Relaxed structures: Fm-3m PbS(110) on P3221 SiO2(10-11)

4 cells of PbS(110) on 3 of SiO2(10-11), with [1-1-2] along [2-1-1-3]; the film is strained by +0.4% and −0.3% in the plane and +0.1% along its normal. The learned potential PET-MAD placed the film on the substrate, for up to three pairs of terminations. DFT then relaxed up to 6 Å on each side of the interface, with the rest of the substrate held and the rest of the film rigid, and the same atoms of each slab alone.

The interface (108 O, 44 Pb, 44 S and 54 Si atoms), relaxed in r2SCAN+rVV10:
250
Lattice="2.437 6.8404 0 -12.185 6.8404 0 0 0 56" pbc="T T F"
O -8.968 6.982 7.193
O -4.094 6.982 7.193
O 0.78 6.982 7.193
O -6.568 5.485 7.34
O -1.694 5.485 7.34
O -9.005 12.325 7.34
Si -7.606 6.693 7.804
Si -2.732 6.693 7.804
Si 2.142 6.693 7.804
O -3.172 3.316 7.925
O -10.483 10.157 7.925
O -5.609 10.157 7.925
Si -6.869 4.304 8.383
Si -1.995 4.304 8.383
Si -9.306 11.144 8.383
O -11.675 7.887 8.538
O -6.801 7.887 8.538
O -1.927 7.887 8.538
Si -4.204 2.579 8.931
Si 0.67 2.579 8.931
O -5.615 3.442 8.948
O -0.741 3.442 8.948
Si -6.641 9.419 8.931
O -8.052 10.282 8.948
O -7.765 5.482 9.382
O -2.891 5.482 9.382
O -10.202 12.323 9.382
O -3.419 2.608 10.38
O -10.73 9.449 10.38
O -5.856 9.449 10.38
Si -8.576 5.924 10.773
Si -3.702 5.924 10.773
Si 1.172 5.924 10.773
O -8.772 7.538 10.751
O -3.898 7.538 10.751
O 0.976 7.538 10.751
O -5.158 5.261 10.974
O -0.284 5.261 10.974
O -7.595 12.101 10.974
Si -2.355 1.904 11.39
Si -9.666 8.745 11.39
Si -4.792 8.745 11.39
O -7.618 5.372 11.948
O -2.744 5.372 11.948
O -10.055 12.213 11.948
O -1.33 3.045 11.969
O -8.641 9.886 11.969
O -3.767 9.886 11.969
Si -6.179 4.657 12.096
Si -1.305 4.657 12.096
Si -8.616 11.497 12.096
O -10.51 8.105 12.606
O -5.636 8.105 12.606
O -0.762 8.105 12.606
O -5.636 5.041 13.564
O -0.762 5.041 13.564
O -8.073 11.881 13.564
Si -11.053 8.488 14.074
Si -6.179 8.488 14.074
Si -1.305 8.488 14.074
O -3.767 3.26 14.201
O 1.107 3.26 14.201
O -6.204 10.1 14.201
O -0.345 1.033 14.269
O -7.656 7.874 14.269
O -2.782 7.874 14.269
Si -4.701 4.455 14.746
Si 0.173 4.455 14.746
Si -7.138 11.295 14.746
O -10.093 7.877 15.223
O -5.219 7.877 15.223
O -0.345 7.877 15.223
O -8.641 5.65 15.291
O -3.767 5.65 15.291
O 1.107 5.65 15.291
Si -8.616 7.262 15.418
Si -3.742 7.262 15.418
Si 1.132 7.262 15.418
O -5.636 3.869 15.927
O -0.762 3.869 15.927
O -8.073 10.709 15.927
O -0.762 0.805 16.886
O -8.073 7.645 16.886
O -3.199 7.645 16.886
Si -6.179 4.253 17.396
Si -1.305 4.253 17.396
Si -8.616 11.093 17.396
O -6.204 5.864 17.523
O -1.33 5.864 17.523
O -8.641 12.705 17.523
O -2.782 3.638 17.591
O -10.093 10.478 17.591
O -5.219 10.478 17.591
Si -12.012 7.059 18.067
Si -7.138 7.059 18.067
Si -2.264 7.059 18.067
O -5.219 3.641 18.544
O -0.345 3.641 18.544
O -7.656 10.481 18.544
O -11.078 8.255 18.612
O -6.204 8.255 18.612
O -1.33 8.255 18.612
Si -3.742 3.026 18.739
Si -11.053 9.866 18.739
Si -6.179 9.866 18.739
O -8.073 6.474 19.249
O -3.199 6.474 19.249
O 1.675 6.474 19.249
O -3.199 3.41 20.207
O -10.51 10.25 20.207
O -5.636 10.25 20.207
Si -8.63 6.814 20.739
Si -3.677 6.926 20.71
O -3.622 8.543 20.726
O -1.182 1.681 20.751
Si 1.243 6.898 20.751
O -10.009 6.018 20.985
O -0.228 6.323 21.033
O -5.166 6.401 20.979
O -8.867 8.396 20.981
Si -2.149 2.851 21.297
Si -4.566 9.714 21.285
Si -9.747 9.643 21.51
O -6.088 4.097 21.757
O -1.244 4.065 21.84
O -2.705 6.313 21.824
O -7.585 6.318 21.854
O 2.227 6.344 21.918
Si -6.127 5.683 22.06
Si -1.26 5.666 22.087
O -8.784 10.806 22.073
Si -8.565 12.402 22.18
O -3.023 2.193 22.481
O -5.44 9.08 22.496
O -10.713 9.175 22.758
O -5.684 5.922 23.584
O -0.876 5.972 23.611
O -10.405 5.882 23.661
O -3.523 4.401 23.829
Si -3.582 2.795 23.86
Si -5.922 9.69 23.89
O -5.758 11.297 23.884
O -2.682 9.211 24.052
O -7.443 9.328 24.236
Si -11.046 9.471 24.331
O 0.816 4.189 24.533
Si -4.458 5.524 24.564
Si -9.124 5.576 24.635
O -3.51 6.844 24.622
O -8.311 6.966 24.816
O -0.102 1.793 24.949
Si -0.161 5.423 24.946
O -2.693 2.188 25.047
Si -3.515 8.36 25.136
O -5.016 9.047 25.083
Si -8.282 8.494 25.329
O -9.794 9.082 25.296
O 0.856 6.593 25.404
Si -1.488 1.326 25.663
O -1.156 5.008 26.149
O -4.841 5.111 26.055
O -6.973 11.848 26.118
S -2.907 8.421 27.104
S -7.451 8.604 27.299
Pb -5.361 10.485 27.258
Pb -3.052 5.678 27.384
S -1.724 1.631 27.745
Pb 0.146 3.642 27.79
Pb -9.965 6.691 27.801
S -9.62 11.933 28.119
S -8.521 5.172 29.702
Pb -3.802 3.091 29.926
S -1.065 4.97 29.884
Pb 1.32 6.7 29.908
Pb -8.564 10.166 29.859
Pb -6.066 6.746 29.97
S -10.864 8.511 30.025
S -3.667 8.422 30.209
S -4.865 4.992 31.815
S -2.541 1.738 31.963
Pb 0.008 3.329 31.96
Pb -9.751 6.733 32.003
Pb -2.41 6.694 31.974
S -7.169 8.259 31.97
Pb -4.86 10.085 32.028
S -9.659 11.8 32.062
Pb -3.625 3.285 34.142
S -8.499 4.996 34.142
S -1.188 4.996 34.142
Pb -6.062 6.706 34.142
Pb 1.249 6.706 34.142
S -10.936 8.416 34.142
S -3.625 8.416 34.142
Pb -8.499 10.126 34.142
S -2.407 1.575 36.245
Pb 0.03 3.285 36.245
S -4.844 4.996 36.245
Pb -9.718 6.706 36.245
Pb -2.407 6.706 36.245
S -7.281 8.416 36.245
Pb -4.844 10.126 36.245
S -9.718 11.836 36.245
Pb -3.625 3.285 38.349
S -8.499 4.996 38.349
S -1.188 4.996 38.349
Pb -6.062 6.706 38.349
Pb 1.249 6.706 38.349
S -10.936 8.416 38.349
S -3.625 8.416 38.349
Pb -8.499 10.126 38.349
S -2.407 1.575 40.453
Pb 0.03 3.285 40.453
S -4.844 4.996 40.453
Pb -9.718 6.706 40.453
Pb -2.407 6.706 40.453
S -7.281 8.416 40.453
Pb -4.844 10.126 40.453
S -9.718 11.836 40.453
Pb -3.625 3.285 42.556
S -8.499 4.996 42.556
S -1.188 4.996 42.556
Pb -6.062 6.706 42.556
Pb 1.249 6.706 42.556
S -10.936 8.416 42.556
S -3.625 8.416 42.556
Pb -8.499 10.126 42.556
S -2.322 1.636 44.554
Pb -0.035 3.245 44.579
S -4.76 5.056 44.554
Pb -9.783 6.665 44.579
Pb -2.472 6.665 44.579
S -7.197 8.476 44.554
Pb -4.909 10.085 44.579
S -9.633 11.896 44.554
Pb -3.66 3.265 46.881
Pb -6.097 6.685 46.881
Pb 1.214 6.685 46.881
Pb -8.534 10.105 46.881
S -8.561 4.944 46.95
S -1.25 4.944 46.95
S -10.998 8.364 46.95
S -3.687 8.364 46.95
S -2.561 1.471 48.721
S -4.998 4.891 48.721
S -7.435 8.311 48.721
S -9.872 11.731 48.721
Pb 0.132 3.348 48.799
Pb -9.616 6.768 48.799
Pb -2.305 6.768 48.799
Pb -4.742 10.189 48.799

The strained slab of Fm-3m PbS(110) alone (44 Pb and 44 S atoms), relaxed in r2SCAN+rVV10:
88
Lattice="2.437 6.8404 0 -12.185 6.8404 0 0 0 34.56" pbc="T T F"
S -2.578 1.476 6.918
Pb 0.096 3.346 6.858
S -5.016 4.896 6.918
Pb -9.65 6.766 6.859
Pb -2.341 6.766 6.859
S -7.451 8.316 6.917
Pb -4.777 10.185 6.859
S -9.889 11.736 6.918
S -8.597 4.941 8.686
S -1.288 4.941 8.686
S -11.035 8.361 8.686
S -3.724 8.361 8.687
Pb -3.69 3.261 8.753
Pb -6.126 6.681 8.754
Pb 1.185 6.681 8.753
Pb -8.563 10.101 8.753
S -2.382 1.61 11.092
Pb -0.056 3.247 11.063
S -4.819 5.031 11.092
Pb -9.804 6.667 11.063
Pb -2.493 6.667 11.063
S -7.256 8.451 11.092
Pb -4.93 10.087 11.063
S -9.692 11.871 11.092
Pb -3.652 3.286 13.076
S -8.526 4.996 13.076
S -1.215 4.996 13.076
Pb -6.089 6.706 13.076
Pb 1.222 6.706 13.076
S -10.963 8.416 13.076
S -3.652 8.416 13.076
Pb -8.526 10.126 13.076
S -2.434 1.576 15.18
Pb 0.003 3.286 15.18
S -4.871 4.996 15.18
Pb -9.745 6.706 15.18
Pb -2.434 6.706 15.18
S -7.308 8.416 15.18
Pb -4.871 10.126 15.18
S -9.745 11.836 15.18
Pb -3.652 3.286 17.284
S -8.526 4.996 17.284
S -1.215 4.996 17.284
Pb -6.089 6.706 17.284
Pb 1.222 6.706 17.284
S -10.963 8.416 17.284
S -3.652 8.416 17.284
Pb -8.526 10.126 17.284
S -2.434 1.576 19.387
Pb 0.003 3.286 19.387
S -4.871 4.996 19.387
Pb -9.745 6.706 19.387
Pb -2.434 6.706 19.387
S -7.308 8.416 19.387
Pb -4.871 10.126 19.387
S -9.745 11.836 19.387
Pb -3.652 3.286 21.491
S -8.526 4.996 21.491
S -1.215 4.996 21.491
Pb -6.089 6.706 21.491
Pb 1.222 6.706 21.491
S -10.963 8.416 21.491
S -3.652 8.416 21.491
Pb -8.526 10.126 21.491
S -2.349 1.636 23.488
Pb -0.062 3.245 23.514
S -4.786 5.056 23.488
Pb -9.81 6.666 23.514
Pb -2.499 6.666 23.514
S -7.223 8.477 23.488
Pb -4.936 10.086 23.514
S -9.66 11.897 23.488
Pb -3.687 3.265 25.815
Pb -6.124 6.686 25.815
Pb 1.187 6.686 25.815
Pb -8.561 10.106 25.815
S -8.588 4.944 25.884
S -1.277 4.944 25.884
S -11.025 8.365 25.884
S -3.714 8.365 25.884
S -2.588 1.471 27.656
Pb 0.105 3.349 27.733
S -5.025 4.891 27.656
Pb -9.643 6.769 27.733
Pb -2.332 6.769 27.733
S -7.462 8.311 27.656
Pb -4.769 10.189 27.733
S -9.899 11.732 27.656

The interface (108 O, 44 Pb, 44 S and 54 Si atoms), relaxed in r2SCAN+rVV10:
250
Lattice="2.437 6.8404 0 -12.185 6.8404 0 0 0 57.6" pbc="T T F"
O -0.618 2.595 7.268
O -7.929 9.435 7.268
O -3.055 9.435 7.268
Si -1.241 3.105 8.561
Si -8.552 9.945 8.561
Si -3.678 9.945 8.561
O -6.097 4.836 8.76
O -1.223 4.836 8.76
O -8.534 11.677 8.76
O -2.802 2.795 8.948
O -10.113 9.635 8.948
O -5.239 9.635 8.948
Si -6.719 5.871 9.723
Si -1.845 5.871 9.723
Si -9.156 12.712 9.723
O -11.034 7.322 9.819
O -6.16 7.322 9.819
O -1.286 7.322 9.819
Si -3.779 2.146 10.01
O -0.416 2.668 9.957
Si -11.091 8.986 10.01
Si -6.216 8.986 10.01
O -7.727 9.509 9.957
O -2.853 9.509 9.957
O -8.015 5.514 10.566
O -3.141 5.514 10.566
O 1.733 5.514 10.566
O -3.243 2.411 11.517
O -10.554 9.251 11.517
O -5.68 9.251 11.517
Si -8.625 5.906 12.039
Si -3.751 5.906 12.039
Si 1.123 5.906 12.039
O -5.261 5.304 12.134
O -0.387 5.304 12.134
O -8.641 7.499 12.143
O -3.767 7.499 12.143
O 1.107 7.499 12.143
O -7.698 12.145 12.134
Si -2.279 1.862 12.669
Si -9.59 8.702 12.669
Si -4.716 8.702 12.669
O -1.33 3.045 13.214
O -7.673 5.252 13.155
O -2.799 5.252 13.155
O -8.641 9.886 13.214
O -3.767 9.886 13.214
O -10.11 12.092 13.155
Si -6.179 4.657 13.341
Si -1.305 4.657 13.341
Si -8.616 11.497 13.341
O -10.51 8.105 13.851
O -5.636 8.105 13.851
O -0.762 8.105 13.851
O -5.636 5.041 14.809
O -0.762 5.041 14.809
O -8.073 11.881 14.809
Si -11.053 8.488 15.319
Si -6.179 8.488 15.319
Si -1.305 8.488 15.319
O -3.767 3.26 15.445
O 1.107 3.26 15.445
O -6.204 10.1 15.445
O -0.345 1.033 15.514
O -7.656 7.874 15.514
O -2.782 7.874 15.514
Si -4.701 4.455 15.99
Si 0.173 4.455 15.99
Si -7.138 11.295 15.99
O -8.641 5.65 16.535
O -3.767 5.65 16.535
O 1.107 5.65 16.535
O -10.093 7.877 16.467
O -5.219 7.877 16.467
O -0.345 7.877 16.467
Si -8.616 7.262 16.662
Si -3.742 7.262 16.662
Si 1.132 7.262 16.662
O -5.636 3.869 17.172
O -0.762 3.869 17.172
O -8.073 10.709 17.172
O -0.762 0.805 18.13
O -8.073 7.645 18.13
O -3.199 7.645 18.13
Si -6.179 4.253 18.64
Si -1.305 4.253 18.64
Si -8.616 11.093 18.64
O -2.782 3.638 18.835
O -6.204 5.864 18.767
O -1.33 5.864 18.767
O -10.093 10.478 18.835
O -5.219 10.478 18.835
O -8.641 12.705 18.767
Si -12.012 7.059 19.312
Si -7.138 7.059 19.312
Si -2.264 7.059 19.312
O -5.219 3.641 19.789
O -0.345 3.641 19.789
O -7.656 10.481 19.789
O -11.078 8.255 19.857
O -6.204 8.255 19.857
O -1.33 8.255 19.857
Si -3.742 3.026 19.984
Si -11.053 9.866 19.984
Si -6.179 9.866 19.984
O -8.073 6.474 20.494
O -3.199 6.474 20.494
O 1.675 6.474 20.494
O -3.199 3.41 21.452
O -10.51 10.25 21.452
O -5.636 10.25 21.452
O -0.405 6.123 21.928
Si 1.024 6.831 21.902
Si -8.609 6.873 21.963
Si -3.74 6.89 21.974
O -10.159 6.363 22.137
O -8.613 8.485 22.06
O -3.712 8.503 22.052
O -1.446 1.556 22.205
O -5.214 6.33 22.271
Si -9.537 9.674 22.617
Si -4.647 9.702 22.607
Si -2.351 2.825 22.698
O -8.581 10.901 23.048
O -1.329 3.989 23.13
O -6.138 4.055 23.109
O -7.682 6.22 23.097
O -2.744 6.269 23.101
Si -1.304 5.588 23.179
O 1.944 6.145 23.212
Si -8.523 12.473 23.323
Si -6.188 5.649 23.393
O -10.458 9.16 23.837
O -5.601 9.151 23.767
O -3.275 2.373 23.919
O -0.444 6.017 24.482
Si 1.121 5.908 24.808
O -10.579 6.074 24.781
O -5.759 5.933 24.902
Si -6.211 9.623 25.186
O -7.68 8.965 25.291
Si -10.851 9.725 25.316
O -6.296 11.217 25.34
O -10.544 11.324 25.251
Si -3.7 2.742 25.465
O -0.23 2.711 25.596
O -3.798 4.337 25.626
O 1.573 7.069 25.735
O -2.711 8.951 25.699
Si -9.697 5.496 26.163
Si -4.814 5.504 26.188
O -8.618 6.744 26.346
O -5.275 8.995 26.327
O -2.585 2.112 26.449
O -3.784 6.752 26.368
Si -1.038 1.636 26.537
Si -8.509 8.319 26.518
O -9.986 9.007 26.455
Si -3.833 8.333 26.684
O -7.734 8.765 27.896
O -0.397 1.439 27.963
S -5.799 5.165 27.975
O -3.696 8.62 28.244
Pb -11.063 6.466 28.845
Pb -5.413 9.967 29.057
S 1.427 4.835 29.318
S -8.407 8.227 29.386
Pb -0.95 3.136 29.51
Pb -3.151 6.705 29.51
S -0.878 8.221 29.631
S 0.275 1.545 31.337
S -4.593 8.341 31.269
Pb -9.447 10.173 31.256
S -7.003 11.785 31.251
Pb -4.42 3.135 31.42
Pb -6.965 6.545 31.407
Pb 0.39 6.552 31.369
S -2.126 4.891 31.646
S -8.115 8.155 33.316
Pb -10.6 6.562 33.416
Pb -0.834 3.175 33.542
S -1.005 8.413 33.482
Pb -5.795 10.076 33.476
S -5.841 4.905 33.578
S 1.58 4.862 33.642
Pb -3.335 6.587 33.598
S 0.306 1.487 35.611
Pb -4.568 3.197 35.611
S -2.131 4.907 35.611
Pb -7.005 6.617 35.611
Pb 0.306 6.617 35.611
S -4.568 8.327 35.611
Pb -9.442 10.037 35.611
S -7.005 11.747 35.611
Pb -0.913 3.197 37.715
S -5.787 4.907 37.715
S 1.524 4.907 37.715
Pb -10.661 6.617 37.715
Pb -3.35 6.617 37.715
S -8.224 8.327 37.715
S -0.913 8.327 37.715
Pb -5.787 10.037 37.715
S 0.306 1.487 39.819
Pb -4.568 3.197 39.819
S -2.131 4.907 39.819
Pb -7.005 6.617 39.819
Pb 0.306 6.617 39.819
S -4.568 8.327 39.819
Pb -9.442 10.037 39.819
S -7.005 11.747 39.819
Pb -0.913 3.197 41.922
S -5.787 4.907 41.922
S 1.524 4.907 41.922
Pb -10.661 6.617 41.922
Pb -3.35 6.617 41.922
S -8.224 8.327 41.922
S -0.913 8.327 41.922
Pb -5.787 10.037 41.922
S 0.306 1.487 44.026
Pb -4.568 3.197 44.026
S -2.131 4.907 44.026
Pb -7.005 6.617 44.026
Pb 0.306 6.617 44.026
S -4.568 8.327 44.026
Pb -9.442 10.037 44.026
S -7.005 11.747 44.026
Pb -0.978 3.156 46.049
S -5.702 4.967 46.023
S 1.609 4.967 46.023
Pb -10.726 6.576 46.049
Pb -3.415 6.576 46.049
S -8.139 8.387 46.023
S -0.828 8.387 46.023
Pb -5.852 9.997 46.049
S 0.244 1.435 48.42
Pb -4.603 3.176 48.351
S -2.193 4.855 48.42
Pb -7.04 6.596 48.351
Pb 0.271 6.596 48.351
S -4.63 8.275 48.42
Pb -9.477 10.017 48.351
S -7.067 11.696 48.42
S -5.941 4.802 50.191
S 1.37 4.802 50.191
S -8.378 8.222 50.191
S -1.067 8.222 50.191
Pb -0.811 3.259 50.269
Pb -10.559 6.679 50.269
Pb -3.248 6.679 50.269
Pb -5.685 10.1 50.269
